Relaxed surfaces of Zr7C10Al6Bi2Na (P-3m1)

Miller indices refer to the conventional cell with roughly a = 3.4 Å, c = 37.5 Å. A slab's termination, or an adsorbate's site, needn't be the most stable one. Unless it was free, the lattice is the bulk crystal's, which may come from another functional.

A (0001) slab (12 Al, 4 Bi, 20 C, 2 Na and 14 Zr atoms), relaxed in r2SCAN:
52
Lattice="3.3742 0 0 0 5.8442 0 0 0 52.4757" pbc="T T F"
Na 0 5.84 7.413
Bi 0 1.961 10.073
Bi 1.687 4.853 10.087
Zr 0 0.004 12.573
Zr 1.687 2.917 12.585
C 1.687 0.975 13.798
C 0 3.894 13.792
Zr 0 1.942 15.144
Zr 1.687 4.874 15.117
C 0 0.003 16.625
C 1.687 2.918 16.723
Al 0 3.934 17.349
Al 1.687 0.933 17.365
Al 1.687 2.919 19.23
C 1.687 0.972 19.36
C 0 3.894 19.35
Al 0 5.841 19.495
Al 0 3.855 21.347
Al 1.687 1.013 21.364
C 0 5.839 21.983
C 1.687 2.925 22.083
Zr 0 1.957 23.622
Zr 1.687 4.866 23.597
C 1.687 0.971 24.856
C 0 3.9 24.853
Zr 1.687 2.926 26.244
Zr 0 5.841 26.231
C 0 1.951 27.62
C 1.687 4.867 27.623
Zr 1.687 0.965 28.853
Zr 0 3.9 28.879
C 0 5.842 30.393
C 1.687 2.927 30.493
Al 0 1.909 31.111
Al 1.687 4.911 31.129
Al 1.687 2.925 32.98
C 0 1.951 33.116
C 1.687 4.872 33.125
Al 0 0.003 33.246
Al 0 1.989 35.11
Al 1.687 4.832 35.127
C 0 0.004 35.753
C 1.687 2.92 35.851
Zr 1.687 0.98 37.332
Zr 0 3.892 37.358
C 0 1.947 38.677
C 1.687 4.872 38.684
Zr 0 0.005 39.891
Zr 1.687 2.918 39.903
Bi 1.687 0.961 42.402
Bi 0 3.913 42.389
Na 1.687 2.926 45.063

A (10-10) slab (24 Al, 8 Bi, 40 C, 4 Na and 28 Zr atoms), relaxed in r2SCAN with the first 62 atoms held:
104
Lattice="3.3742 0 0 0 37.4757 0 0 0 31.5586" pbc="T T F"
C 1.687 1.383 12.37
C 1.687 12.448 12.37
Bi 1.687 21.34 12.37
Zr 1.687 26.365 12.37
Zr 1.687 34.847 12.37
Zr 0 2.629 13.344
Zr 0 11.11 13.344
Bi 0 16.136 13.344
C 0 25.028 13.344
Al 0 28.591 13.344
C 0 30.592 13.344
Al 0 32.594 13.344
C 0 36.092 13.344
Zr 1.687 0 14.318
C 1.687 4.203 14.318
Al 1.687 6.88 14.318
C 1.687 9.565 14.318
Zr 1.687 13.646 14.318
Na 1.687 18.738 14.318
Zr 1.687 23.829 14.318
C 1.687 27.911 14.318
Al 1.687 30.595 14.318
C 1.687 33.273 14.318
C 0 1.383 15.292
Al 0 4.882 15.292
C 0 6.884 15.292
Al 0 8.885 15.292
C 0 12.448 15.292
Bi 0 21.34 15.292
Zr 0 26.365 15.292
Zr 0 34.847 15.292
Zr 1.687 2.629 16.266
Zr 1.687 11.11 16.266
Bi 1.687 16.136 16.266
C 1.687 25.028 16.266
Al 1.687 28.591 16.266
C 1.687 30.592 16.266
Al 1.687 32.594 16.266
C 1.687 36.092 16.266
Zr 0 0 17.24
C 0 4.203 17.24
Al 0 6.88 17.24
C 0 9.565 17.24
Zr 0 13.646 17.24
Na 0 18.738 17.24
Zr 0 23.829 17.24
C 0 27.911 17.24
Al 0 30.595 17.24
C 0 33.273 17.24
C 1.687 1.383 18.214
Al 1.687 4.882 18.214
C 1.687 6.884 18.214
Al 1.687 8.885 18.214
C 1.687 12.448 18.214
Bi 1.687 21.34 18.214
Zr 1.687 26.365 18.214
Zr 1.687 34.847 18.214
Zr 0 2.629 19.188
Zr 0 11.11 19.188
Bi 0 16.136 19.188
C 0 25.028 19.188
C 0 36.092 19.188
C 0 30.606 7.542
Al 0 28.678 7.736
Al 0 32.531 7.749
C 1.687 27.904 8.492
Al 1.687 30.589 8.463
C 1.687 33.324 8.499
Zr 0 26.407 9.608
Zr 0 34.829 9.608
Bi 1.687 15.789 10.036
C 1.687 25.058 10.419
Al 1.687 28.617 10.426
Al 1.687 32.583 10.424
C 1.687 36.095 10.446
C 1.687 30.602 10.453
Na 0 18.559 10.839
Zr 0 23.846 11.398
C 0 27.904 11.366
Al 0 30.581 11.407
C 0 33.318 11.363
Zr 0 13.661 11.518
Zr 0 37.45 11.524
Zr 1.687 0.026 20.034
Zr 1.687 23.815 20.04
C 1.687 4.157 20.195
Al 1.687 6.895 20.152
C 1.687 9.571 20.192
Zr 1.687 13.629 20.161
Na 1.687 18.917 20.719
C 0 1.381 21.113
Al 0 4.892 21.134
C 0 6.874 21.105
Al 0 8.858 21.132
C 0 12.418 21.139
Bi 0 21.687 21.522
Zr 1.687 2.647 21.951
Zr 1.687 11.068 21.951
C 0 4.151 23.06
Al 0 6.886 23.095
C 0 9.572 23.067
Al 1.687 4.944 23.81
Al 1.687 8.797 23.823
C 1.687 6.869 24.017

A (01-11) slab (24 Al, 8 Bi, 40 C, 4 Na and 28 Zr atoms), relaxed in r2SCAN with the first 63 atoms held:
104
Lattice="3.3742 0 0 -1.6871 37.5894 0 0 0 30.7494" pbc="T T F"
C 0 28.281 11.748
C 0 1.682 11.868
Zr 1.687 11.455 12.083
Zr 0 24.212 12.066
Zr 1.687 35.272 12.18
Na 0 19.135 12.461
Zr 1.687 2.999 12.743
Zr 1.687 26.816 12.84
Zr 0 14.059 12.857
C 0 36.589 13.055
C 0 9.99 13.175
Bi 1.687 21.806 13.23
Al 0 33.101 13.327
Al 0 7.314 13.383
C 0 31.105 13.482
C 0 4.644 13.591
Al 0 29.11 13.638
Zr 0 0.454 13.918
C 1.687 12.94 13.922
C 0 25.558 13.915
Al 1.687 9.388 14.199
C 1.687 33.854 14.245
C 1.687 7.393 14.354
Al 1.687 5.397 14.51
Al 1.687 31.184 14.453
Bi 0 16.692 14.606
C 1.687 28.508 14.662
C 1.687 1.909 14.782
Zr 0 11.683 14.997
Zr 1.687 24.439 14.979
Zr 0 35.499 15.094
Na 1.687 19.363 15.375
Zr 0 3.226 15.656
Zr 1.687 14.286 15.771
Zr 0 27.043 15.753
C 1.687 36.816 15.968
C 1.687 10.217 16.088
Bi 0 22.033 16.144
Al 1.687 33.328 16.24
Al 1.687 7.541 16.296
C 1.687 31.332 16.395
C 1.687 4.871 16.505
Al 1.687 29.338 16.551
Zr 1.687 0.681 16.831
C 0 13.167 16.835
C 1.687 25.785 16.828
Al 0 9.615 17.112
C 0 34.081 17.158
C 0 7.62 17.267
Al 0 5.624 17.423
Al 0 31.412 17.366
Bi 1.687 16.92 17.519
C 0 28.735 17.575
C 0 2.136 17.695
Zr 1.687 11.91 17.91
Zr 0 24.666 17.892
Zr 1.687 35.726 18.007
Na 0 19.59 18.288
Zr 1.687 3.454 18.569
Zr 0 14.514 18.684
Zr 1.687 27.27 18.666
C 0 37.043 18.881
C 0 10.445 19.001
C 0 30.662 7.702
Al 0 32.598 7.757
Al 0 28.756 8.051
C 1.687 33.449 8.44
Al 1.687 30.716 8.622
C 1.687 28.046 8.868
Zr 0 35.036 9.427
Zr 1.687 13.698 10.013
Zr 0 26.64 10.095
C 1.687 36.365 10.164
Al 1.687 32.862 10.418
C 1.687 30.889 10.604
Al 1.687 28.909 10.741
C 0 12.637 10.929
C 1.687 25.351 11.001
Zr 1.687 0.211 11.135
Bi 1.687 16.368 11.118
C 0 33.67 11.296
Al 0 30.942 11.554
Al 0 7.797 19.195
Bi 1.687 22.302 19.295
C 0 5.052 19.453
Zr 0 0.925 19.615
C 1.687 13.346 19.73
C 0 26.056 19.784
Al 1.687 9.822 20.014
C 1.687 7.839 20.146
Al 1.687 5.867 20.329
C 1.687 2.361 20.583
Bi 0 17.184 20.623
Zr 0 12.096 20.659
Zr 1.687 24.942 20.747
Zr 0 3.692 21.322
Na 1.687 19.93 21.703
C 1.687 10.678 21.886
Al 1.687 8.019 22.128
C 1.687 5.274 22.306
Bi 0 22.931 22.41
Al 0 9.974 22.703
Al 0 6.13 22.989
C 0 8.065 23.047

A (01-12) slab (24 Al, 8 Bi, 40 C, 4 Na and 28 Zr atoms), relaxed in r2SCAN with the first 56 atoms held:
104
Lattice="3.3742 0 0 0 37.9286 0 0 0 29.8563" pbc="T T F"
C 1.687 9.901 12.011
Zr 1.687 35.481 11.965
Zr 0 2.897 12.117
C 0 28.478 12.071
Al 1.687 7.248 12.424
C 0 12.899 12.529
Zr 0 24.445 12.7
C 0 36.862 12.735
C 1.687 4.603 12.837
Bi 1.687 16.693 12.923
Al 0 9.379 13.078
Zr 1.687 27.101 13.272
Al 0 33.405 13.274
C 0 7.402 13.386
Zr 1.687 0.45 13.485
Na 0 19.415 13.485
C 0 31.427 13.583
Al 0 5.424 13.695
Zr 1.687 11.728 13.697
Al 0 29.45 13.891
Bi 1.687 22.136 14.046
C 1.687 34.226 14.132
C 0 1.967 14.234
Zr 0 14.384 14.269
C 0 25.93 14.44
Al 1.687 31.581 14.545
C 0 10.351 14.898
Zr 0 35.932 14.852
Zr 1.687 3.348 15.004
C 1.687 28.928 14.958
Al 0 7.699 15.312
C 1.687 13.349 15.416
Zr 1.687 24.896 15.587
C 1.687 37.312 15.623
C 0 5.053 15.724
Bi 0 17.144 15.81
Al 1.687 9.829 15.965
Zr 0 27.551 16.159
Al 1.687 33.855 16.162
C 1.687 7.852 16.273
Zr 0 0.9 16.372
Na 1.687 19.865 16.372
C 1.687 31.877 16.47
Al 1.687 5.874 16.582
Zr 0 12.178 16.585
Al 1.687 29.901 16.778
Bi 0 22.586 16.933
C 0 34.677 17.019
C 1.687 2.417 17.121
Zr 1.687 14.834 17.156
C 1.687 26.38 17.327
Al 0 32.031 17.432
Zr 1.687 36.382 17.739
C 1.687 10.801 17.785
C 0 29.379 17.846
Zr 0 3.798 17.892
Al 0 32.475 7.76
C 0 30.541 7.854
Al 0 28.666 8.344
C 1.687 33.377 8.377
Zr 0 13.195 8.593
Al 1.687 30.663 8.767
C 1.687 28.023 9.214
Zr 0 35.033 9.238
Bi 0 15.981 9.335
C 1.687 12.323 9.645
C 1.687 36.413 9.871
Na 1.687 18.812 10.234
Al 1.687 32.942 10.393
Zr 0 26.709 10.544
C 1.687 30.989 10.73
Zr 0 37.92 10.728
Zr 0 11.246 10.993
Bi 0 21.655 11.008
Al 1.687 29.025 11.015
C 0 33.816 11.207
C 1.687 1.507 11.347
Zr 1.687 13.975 11.364
C 1.687 25.534 11.567
Al 0 31.113 11.673
Al 1.687 8.167 18.183
C 0 13.745 18.29
Zr 0 25.304 18.493
C 0 37.773 18.509
C 1.687 5.464 18.649
Al 0 10.255 18.841
Bi 1.687 17.624 18.849
Zr 1.687 28.033 18.863
Zr 1.687 1.359 19.128
C 0 8.29 19.126
Zr 1.687 12.57 19.313
Al 0 6.338 19.463
Na 0 20.468 19.622
C 0 2.866 19.985
C 0 26.957 20.211
Bi 1.687 23.299 20.521
Zr 1.687 4.247 20.619
C 0 11.257 20.643
Al 0 8.616 21.09
Zr 1.687 26.084 21.263
C 0 5.902 21.479
Al 1.687 10.613 21.512
C 1.687 8.738 22.002
Al 1.687 6.805 22.096

A (0001) slab (6 Al, 2 Bi, 10 C, 1 Na and 7 Zr atoms), relaxed in r2SCAN with the first 21 atoms held:
26
Lattice="3.3742 0 0 -1.6871 2.9221 0 0 0 49.8734" pbc="T T F"
Zr 0 1.948 12.525
C 0 0 14.071
Al 1.687 0.974 14.751
Al 0 0 16.755
C 1.687 0.974 16.752
Al 1.687 0.974 18.753
C 0 0 19.433
Zr 0 1.948 21.007
C 1.687 0.974 22.252
Zr 0 0 23.636
C 0 1.948 25.019
Zr 1.687 0.974 26.264
C 0 0 27.838
Al 0 1.948 28.518
Al 0 0 30.516
C 0 1.948 30.519
Al 0 1.948 32.52
C 0 0 33.2
Zr 1.687 0.974 34.746
C 0 1.948 36.083
Zr 0 0 37.282
Bi 0 1.948 7.45
Zr 0 0 9.97
C 1.687 0.974 11.191
Bi 1.687 0.974 39.81
Na 0 0 42.667

A (01-13) slab (24 Al, 8 Bi, 40 C, 4 Na and 28 Zr atoms), relaxed in r2SCAN with the first 57 atoms held:
104
Lattice="3.3742 0 0 -1.6871 38.4873 0 0 0 29.7523" pbc="T T F"
Zr 0 3.003 11.906
Al 1.687 7.365 11.886
Na 0 19.576 12.031
Al 1.687 31.788 12.175
Zr 0 36.15 12.155
Al 0 9.538 12.378
Bi 1.687 22.332 12.387
C 1.687 4.758 12.496
C 0 26.145 12.495
C 0 7.59 12.834
Zr 1.687 11.928 12.82
C 1.687 29.174 12.787
C 1.687 37.584 12.82
Zr 0 14.619 13.191
Al 0 5.641 13.29
Zr 1.687 0.666 13.454
Al 1.687 34.177 13.617
Zr 1.687 25.2 13.716
C 0 2.234 14.087
C 0 10.645 14.12
Zr 0 27.891 14.087
C 1.687 32.228 14.073
C 1.687 13.673 14.412
C 0 35.061 14.411
Bi 0 17.486 14.52
Al 1.687 30.28 14.529
Al 0 8.031 14.732
Zr 1.687 3.669 14.752
Na 1.687 20.242 14.876
Al 0 32.454 15.021
Zr 1.687 36.815 15.001
Al 1.687 10.204 15.224
Bi 0 22.998 15.232
C 0 5.423 15.342
C 1.687 26.811 15.34
C 0 29.839 15.632
C 1.687 8.256 15.679
Zr 0 12.593 15.665
C 0 38.25 15.665
Zr 1.687 15.284 16.036
Al 1.687 6.307 16.135
Zr 0 1.331 16.299
Al 0 34.843 16.462
Zr 0 25.865 16.562
C 1.687 2.9 16.932
Zr 1.687 28.556 16.933
C 0 32.894 16.918
C 1.687 11.31 16.966
C 0 14.339 17.257
C 1.687 35.726 17.256
Bi 1.687 18.152 17.366
Al 0 30.946 17.374
Zr 0 4.334 17.597
Al 1.687 8.696 17.577
Na 0 20.908 17.721
Zr 0 37.481 17.846
Al 1.687 33.119 17.866
Zr 0 12.684 7.507
Bi 0 15.504 7.849
Al 1.687 32.833 8.183
C 1.687 30.91 8.424
Na 1.687 18.082 8.614
C 1.687 12.018 8.702
C 0 33.778 8.729
Al 1.687 29.078 9.061
Al 0 31.107 9.322
Zr 1.687 35.499 9.467
C 0 28.496 9.976
C 0 36.92 9.995
Zr 0 11.143 10.155
Zr 1.687 13.883 10.226
Zr 0 0.001 10.739
Al 0 33.501 10.771
C 1.687 1.558 11.242
C 1.687 9.904 11.298
C 0 31.577 11.252
Zr 1.687 27.283 11.394
C 0 12.955 11.518
Bi 1.687 16.651 11.455
C 1.687 34.426 11.522
Al 0 29.639 11.694
Al 0 10.845 18.059
C 1.687 6.057 18.23
C 0 27.528 18.208
Bi 1.687 23.778 18.312
Zr 1.687 13.2 18.352
C 0 0.439 18.51
C 0 8.907 18.5
C 1.687 30.571 18.459
Zr 1.687 1.996 19.014
Al 0 6.984 18.982
Zr 1.687 26.592 19.473
Zr 0 29.316 19.6
C 0 3.563 19.756
C 0 11.985 19.777
Zr 1.687 4.987 20.286
Al 0 9.384 20.429
Al 1.687 11.409 20.693
C 0 6.703 21.023
C 1.687 28.396 21.037
C 1.687 9.575 21.328
Al 1.687 7.652 21.567
Bi 0 24.799 21.64
Zr 0 27.635 22.176
